Relaxed crystal structures

Sc6Ga2N (Fm-3m), relaxed in r2SCAN:
{"group": "Fm-3m", "cell": {"a": 8.777}, "sites": [["Sc", "24e", 0.2465, 0, 0], ["Ga", "8c", 0.25, 0.25, 0.25], ["N", "4a", 0, 0, 0]]}

ScFeAl (Amm2), no spin, relaxed in r2SCAN:
{"group": "Amm2", "cell": {"a": 8.215, "b": 5.136, "c": 8.753}, "sites": [["Sc", "4c", 0.1723, 0, 0], ["Sc", "4c", 0.3045, 0, 0.3366], ["Fe", "2a", 0, 0, 0.4918], ["Fe", "2b", 0.5, 0, 0.8344], ["Fe", "4d", 0, 0.2165, 0.2639], ["Al", "4c", 0.229, 0, 0.6785], ["Al", "4e", 0.5, 0.2461, 0.0808]]}

Sc4Mg3Co (P4/mmm), relaxed in r2SCAN:
{"group": "P4/mmm", "cell": {"a": 3.215, "c": 16.656}, "sites": [["Sc", "2g", 0, 0, 0.1361], ["Sc", "2g", 0, 0, 0.4098], ["Mg", "1c", 0.5, 0.5, 0], ["Mg", "2h", 0.5, 0.5, 0.2699], ["Co", "1d", 0.5, 0.5, 0.5]]}
